Relaxed structures: Fm-3m VN(100) on Im-3m Fe(100)

1 cell of VN(100) on 1 of Fe(100), with [01-1] along [001]; the film is strained by −1.5% and −1.5% in the plane and +1.1% along its normal. The learned potential PET-MAD placed the film on the substrate, for up to three pairs of terminations. DFT then relaxed up to 6 Å on each side of the interface, with the rest of the substrate held and the rest of the film rigid, and the same atoms of each slab alone.

The slab of Im-3m Fe(100) alone (Fe9), relaxed in r2SCAN+rVV10:
9
Lattice="2.855 0 0 0 2.855 0 0 0 25.6" pbc="T T F"
Fe 0 0 7.09
Fe 1.427 1.427 8.518
Fe 0 0 9.945
Fe 1.427 1.427 11.373
Fe 0 0 12.8
Fe 1.427 1.427 14.227
Fe 0 0 15.665
Fe 1.427 1.427 17.12
Fe 0 0 18.486
